Relaxed surfaces of Sc2AgGe2 (P4/mbm)

Miller indices refer to the conventional cell with roughly a = 6.9 Å, c = 4.1 Å. A slab's termination, or an adsorbate's site, needn't be the most stable one. Unless it was free, the lattice is the bulk crystal's, which may come from another functional.

A (201) slab (8 Ag, 16 Ge and 16 Sc atoms), relaxed in r2SCAN:
40
Lattice="6.8423 0 0 0 10.5231 0 0 0 24.029" pbc="T T F"
Ge 5.912 0.033 7.364
Ge 4.351 5.295 7.364
Sc 4.619 2.406 7.865
Sc 5.644 7.667 7.865
Ag 6.794 4.931 8.386
Ag 3.47 10.193 8.386
Ge 2.49 4.05 8.499
Ge 0.931 9.311 8.499
Sc 1.156 1.616 8.59
Sc 2.265 6.877 8.59
Ge 5.986 2.946 10.087
Ge 4.278 8.208 10.087
Sc 5.678 0.065 10.34
Sc 4.585 5.327 10.34
Ag 3.401 2.569 10.833
Ag 0.021 7.83 10.833
Sc 1.189 4.663 11.059
Sc 2.232 9.925 11.059
Ge 0.885 1.776 11.385
Ge 2.536 7.038 11.385
Ge 4.306 0.661 12.644
Ge 5.958 5.923 12.644
Sc 5.654 3.037 12.97
Sc 4.61 8.298 12.97
Ag 3.442 5.131 13.196
Ag 6.822 10.392 13.196
Sc 2.257 2.373 13.689
Sc 1.164 7.634 13.689
Ge 0.857 4.753 13.942
Ge 2.564 10.015 13.942
Sc 4.577 0.822 15.439
Sc 5.687 6.084 15.439
Ge 4.352 3.65 15.53
Ge 5.911 8.911 15.53
Ag 0.049 2.768 15.643
Ag 3.373 8.03 15.643
Sc 1.198 0.032 16.164
Sc 2.223 5.294 16.164
Ge 2.491 2.405 16.665
Ge 0.93 7.666 16.665

A (211) slab (20 Ag, 40 Ge and 40 Sc atoms), relaxed in r2SCAN:
100
Lattice="10.4696 0 0 4.5789 14.7134 0 0 0 27.049" pbc="T T F"
Ag 0.974 1.834 8.064
Ge 4.714 4.319 8.222
Ge 12.186 11.668 8.23
Ge 8.793 13.431 8.229
Ge 11.714 6.222 8.257
Sc 6.816 6.051 8.441
Sc 14.329 13.375 8.434
Ge 8.875 1.344 8.726
Sc 3.858 1.615 8.662
Sc 11.379 9.012 8.7
Sc 9.784 4.11 8.823
Ge 9.404 6.879 8.757
Ge 5.995 8.7 8.802
Sc 6.834 11.411 8.804
Ge 6.493 14.135 8.779
Ag 6.906 3.066 8.938
Ag 3.954 10.4 8.941
Sc 3.747 6.831 9.142
Sc 11.284 14.202 9.137
Ag 2.286 4.064 9.502
Ag 9.939 11.659 9.915
Sc 8.337 8.745 10.591
Sc 0.864 1.368 10.752
Ge 5.67 1.499 10.79
Ge 6.035 7.113 10.833
Ge 13.186 8.874 10.801
Ge 13.583 14.484 10.81
Sc 5.226 4.413 11.036
Sc 12.789 11.769 11.038
Sc 11.309 6.711 11.128
Ag 8.404 5.795 11.244
Ag 5.397 13.052 11.174
Sc 8.341 14.107 11.163
Ge 3.375 2.249 11.378
Ge 10.549 4.079 11.388
Ge 10.862 9.594 11.382
Ge 7.609 11.439 11.362
Sc 8.204 2.379 11.545
Sc 5.248 9.735 11.555
Ag 3.818 6.941 12.285
Ag 11.35 14.276 12.275
Sc 2.38 4.194 13.051
Sc 9.897 11.539 13.103
Ge 7.199 4.328 13.196
Ge 7.566 9.832 13.227
Ge 4.253 11.681 13.206
Ge 10.515 2.482 13.265
Ag 9.738 8.235 13.411
Sc 6.794 7.186 13.497
Sc 14.356 14.534 13.49
Ag 2.365 1.108 13.638
Sc 5.309 2.156 13.552
Sc 12.795 9.522 13.559
Ge 12.058 6.861 13.784
Ge 12.429 12.375 13.843
Ge 9.116 14.224 13.822
Ge 4.904 5.014 13.853
Sc 6.785 12.517 13.946
Sc 9.723 5.148 13.998
Ag 8.285 2.401 14.764
Ag 5.332 9.78 14.774
Sc 3.899 6.963 15.504
Sc 11.434 14.321 15.494
Ge 12.023 5.264 15.661
Ge 8.728 7.094 15.671
Ge 9.074 12.617 15.687
Ge 5.82 14.462 15.667
Ag 3.699 3.547 15.805
Sc 11.263 2.632 15.921
Sc 8.341 9.949 15.886
Ag 11.285 11.004 15.875
Sc 6.877 4.929 16.013
Sc 3.893 12.287 16.011
Ge 9.387 0.468 16.248
Ge 6.068 2.23 16.216
Ge 3.099 9.572 16.239
Ge 6.433 7.844 16.259
Sc 11.239 7.975 16.297
Sc 3.766 0.598 16.458
Ag 6.744 12.397 17.134
Ag 9.817 5.279 17.547
Sc 8.356 2.512 17.907
Sc 5.398 9.854 17.912
Ag 5.197 6.277 18.111
Ag 12.728 13.656 18.108
Ge 6.108 0.643 18.247
Sc 2.319 5.233 18.226
Sc 9.848 12.645 18.245
Sc 0.724 0.33 18.349
Ge 2.699 2.463 18.292
Ge 3.229 7.999 18.323
Ge 10.19 9.921 18.27
Sc 8.245 7.727 18.387
Sc 5.287 3.292 18.608
Sc 12.822 10.681 18.615
Ge 10.859 3.121 18.792
Ge 7.389 5.023 18.827
Ge 7.889 10.625 18.82
Ge 4.496 12.388 18.819
Ag 11.129 7.508 18.985

A (100) slab (8 Ag, 16 Ge and 16 Sc atoms), relaxed in r2SCAN:
40
Lattice="3.9975 0 0 0 13.6845 0 0 0 28.5845" pbc="T T F"
Ag 1.999 10.45 7.704
Ge 1.999 13.006 8.29
Ge 1.999 6.169 8.419
Sc 0 7.967 8.723
Sc 0 1.046 8.78
Sc 0 4.699 9.615
Sc 0 11.555 9.671
Ge 1.999 2.612 9.846
Ge 1.999 9.321 10.058
Ag 1.999 0.024 10.911
Ag 1.999 6.842 10.975
Ge 1.999 4.298 11.707
Ge 1.999 11.156 11.77
Sc 0 2.261 12.038
Sc 0 9.136 12.11
Sc 0 5.647 13.115
Sc 0 12.505 13.12
Ge 1.999 0.875 13.407
Ge 1.999 7.734 13.43
Ag 1.999 3.413 14.254
Ag 1.999 10.272 14.33
Ge 1.999 5.95 15.154
Ge 1.999 12.809 15.178
Sc 0 1.179 15.465
Sc 0 8.037 15.47
Sc 0 4.548 16.475
Sc 0 11.424 16.547
Ge 1.999 2.529 16.815
Ge 1.999 9.387 16.878
Ag 1.999 6.842 17.61
Ag 1.999 13.66 17.674
Ge 1.999 4.363 18.526
Ge 1.999 11.073 18.738
Sc 0 2.129 18.913
Sc 0 8.986 18.969
Sc 0 12.639 19.805
Sc 0 5.718 19.862
Ge 1.999 7.516 20.165
Ge 1.999 0.678 20.295
Ag 1.999 3.235 20.881

A (301) slab (12 Ag, 24 Ge and 24 Sc atoms), relaxed in r2SCAN with the first 24 atoms held:
60
Lattice="6.8423 0 0 0 13.8071 0 0 0 26.7406" pbc="T T F"
Sc 1.193 9.312 11.321
Sc 5.65 4.658 11.412
Ag 3.421 6.985 11.367
Ge 4.297 2.252 11.596
Ge 0.876 6.551 12.128
Sc 2.228 4.144 12.312
Ag 0 1.817 12.357
Sc 4.614 13.297 12.402
Ge 5.966 10.891 12.587
Ge 2.545 1.383 13.118
Ag 3.421 10.457 13.348
Sc 1.193 12.784 13.302
Sc 5.65 8.13 13.393
Ge 4.297 5.724 13.577
Ge 0.876 10.023 14.109
Ag 0 5.289 14.338
Sc 2.228 7.617 14.293
Sc 4.614 2.962 14.383
Ge 5.966 0.556 14.568
Ge 2.545 4.855 15.099
Ag 3.421 0.122 15.329
Sc 1.193 2.449 15.283
Sc 5.65 11.602 15.374
Ge 4.297 9.196 15.558
Ge 4.33 9.179 7.544
Sc 5.692 11.495 7.696
Ge 0.717 13.328 8.173
Ge 5.913 4.034 8.5
Sc 4.621 6.462 8.539
Sc 2.263 11.054 8.455
Ag 6.794 8.987 8.634
Ge 2.479 8.209 8.936
Sc 5.783 1.229 9.398
Sc 1.126 5.832 9.427
Ge 4.241 12.714 9.548
Ag 3.457 3.892 9.607
Ge 0.891 3.109 9.978
Sc 2.147 0.653 10.308
Sc 4.526 9.816 10.471
Ag 6.799 12.163 10.461
Ge 5.96 7.426 10.643
Ge 2.543 11.742 11.149
Ge 0.879 13.49 16.056
Sc 2.298 11.102 16.243
Ag 6.801 8.697 16.27
Sc 4.704 6.431 16.359
Ge 5.959 4.006 16.72
Ge 2.493 8.279 17.022
Ag 3.39 3.265 17.115
Sc 5.713 1.281 17.268
Sc 1.082 5.874 17.317
Ge 4.359 12.713 17.768
Ag 0.053 11.917 18.067
Sc 2.227 0.654 18.154
Ge 0.936 3.075 18.197
Sc 4.6 9.896 18.275
Ge 6.154 7.534 18.691
Sc 1.181 9.399 19.032
Ag 3.63 7.125 19.077
Ge 2.523 11.737 19.158
